Relaxed surfaces of Pt5CrP (P4/mmm)

Miller indices refer to the conventional cell with roughly a = 3.9 Å, c = 6.9 Å. A slab's termination, or an adsorbate's site, needn't be the most stable one. Unless it was free, the lattice is the bulk crystal's, which may come from another functional.

A (001) slab (4 Cr, 4 P and 20 Pt atoms, net moment 11.9 μB), relaxed in RPBE:
28
Lattice="5.6002 0 0 0 5.6002 0 0 0 28.2405" pbc="T T F"
P 0 0 7.431
Pt 1.423 1.423 8.652
Pt 4.177 1.423 8.652
Pt 1.423 4.177 8.652
Pt 4.177 4.177 8.652
Cr 2.8 0 10.562
Cr 0 2.8 10.562
Pt 2.8 2.8 10.638
Pt 0 0 10.671
Pt 1.398 1.398 12.653
Pt 4.202 1.398 12.653
Pt 1.398 4.202 12.653
Pt 4.202 4.202 12.653
P 0 0 14.139
P 2.8 2.8 14.101
Pt 1.402 1.402 15.587
Pt 4.198 1.402 15.587
Pt 1.402 4.198 15.587
Pt 4.198 4.198 15.587
Pt 0 0 17.602
Pt 2.8 2.8 17.57
Cr 2.8 0 17.678
Cr 0 2.8 17.678
Pt 1.377 1.377 19.588
Pt 4.223 1.377 19.588
Pt 1.377 4.223 19.588
Pt 4.223 4.223 19.588
P 2.8 2.8 20.809

A (001) slab with H added as an adsorbate (4 Cr, 1 H, 4 P and 20 Pt atoms, net moment 11.7 μB), relaxed in RPBE with the first 23 atoms held:
29
Lattice="5.6002 0 0 0 5.6002 0 0 0 28.2405" pbc="T T F"
P 0 0 6.181
Pt 1.423 1.423 7.402
Pt 4.177 1.423 7.402
Pt 1.423 4.177 7.402
Pt 4.177 4.177 7.402
Cr 2.8 0 9.312
Cr 0 2.8 9.312
Pt 0 0 9.421
Pt 2.8 2.8 9.388
Pt 1.398 1.398 11.403
Pt 4.202 1.398 11.403
Pt 1.398 4.202 11.403
Pt 4.202 4.202 11.403
P 0 0 12.889
P 2.8 2.8 12.851
Pt 1.402 1.402 14.337
Pt 4.198 1.402 14.337
Pt 1.402 4.198 14.337
Pt 4.198 4.198 14.337
Pt 2.8 2.8 16.32
Pt 0 0 16.352
Cr 2.8 0 16.428
Cr 0 2.8 16.428
Pt 1.377 1.385 18.334
Pt 1.377 4.215 18.334
Pt 4.21 1.402 18.388
Pt 4.21 4.198 18.388
H 4.477 0 19.409
P 2.747 2.8 19.624

A (001) slab with H added as an adsorbate (4 Cr, 1 H, 4 P and 20 Pt atoms, net moment 11.9 μB), relaxed in RPBE with the first 23 atoms held:
29
Lattice="5.6002 0 0 0 5.6002 0 0 0 28.2405" pbc="T T F"
P 0 0 6.181
Pt 1.423 1.423 7.402
Pt 4.177 1.423 7.402
Pt 1.423 4.177 7.402
Pt 4.177 4.177 7.402
Cr 2.8 0 9.312
Cr 0 2.8 9.312
Pt 0 0 9.421
Pt 2.8 2.8 9.388
Pt 1.398 1.398 11.403
Pt 4.202 1.398 11.403
Pt 1.398 4.202 11.403
Pt 4.202 4.202 11.403
P 0 0 12.889
P 2.8 2.8 12.851
Pt 1.402 1.402 14.337
Pt 4.198 1.402 14.337
Pt 1.402 4.198 14.337
Pt 4.198 4.198 14.337
Pt 2.8 2.8 16.32
Pt 0 0 16.352
Cr 2.8 0 16.428
Cr 0 2.8 16.428
Pt 1.367 1.367 18.342
Pt 4.233 1.367 18.342
Pt 1.367 4.233 18.342
Pt 4.233 4.233 18.342
P 2.8 2.8 19.497
H 2.801 2.801 20.926

A (001) slab with H added as an adsorbate (4 Cr, 1 H, 4 P and 20 Pt atoms, net moment 11.7 μB), relaxed in RPBE with the first 23 atoms held:
29
Lattice="5.6002 0 0 0 5.6002 0 0 0 28.2405" pbc="T T F"
P 0 0 6.181
Pt 1.423 1.423 7.402
Pt 4.177 1.423 7.402
Pt 1.423 4.177 7.402
Pt 4.177 4.177 7.402
Cr 2.8 0 9.312
Cr 0 2.8 9.312
Pt 0 0 9.421
Pt 2.8 2.8 9.388
Pt 1.398 1.398 11.403
Pt 4.202 1.398 11.403
Pt 1.398 4.202 11.403
Pt 4.202 4.202 11.403
P 0 0 12.889
P 2.8 2.8 12.851
Pt 1.402 1.402 14.337
Pt 4.198 1.402 14.337
Pt 1.402 4.198 14.337
Pt 4.198 4.198 14.337
Pt 2.8 2.8 16.32
Pt 0 0 16.352
Cr 2.8 0 16.428
Cr 0 2.8 16.428
Pt 1.383 1.383 18.34
Pt 4.22 1.382 18.361
Pt 1.382 4.22 18.361
Pt 4.207 4.207 18.37
H 5.166 5.166 19.31
P 2.776 2.776 19.608

A (001) slab with CO added as an adsorbate (1 C, 4 Cr, 1 O, 4 P and 20 Pt atoms, net moment 12 μB), relaxed in RPBE with the first 23 atoms held:
30
Lattice="5.6002 0 0 0 5.6002 0 0 0 28.2405" pbc="T T F"
P 0 0 6.181
Pt 1.423 1.423 7.402
Pt 4.177 1.423 7.402
Pt 1.423 4.177 7.402
Pt 4.177 4.177 7.402
Cr 2.8 0 9.312
Cr 0 2.8 9.312
Pt 0 0 9.421
Pt 2.8 2.8 9.388
Pt 1.398 1.398 11.403
Pt 4.202 1.398 11.403
Pt 1.398 4.202 11.403
Pt 4.202 4.202 11.403
P 0 0 12.889
P 2.8 2.8 12.851
Pt 1.402 1.402 14.337
Pt 4.198 1.402 14.337
Pt 1.402 4.198 14.337
Pt 4.198 4.198 14.337
Pt 2.8 2.8 16.32
Pt 0 0 16.352
Cr 2.8 0 16.428
Cr 0 2.8 16.428
Pt 1.392 1.381 18.311
Pt 4.208 1.381 18.311
Pt 1.399 4.198 18.466
Pt 4.201 4.198 18.466
P 2.8 2.659 19.689
C 0 4.572 19.913
O 0 4.786 21.069
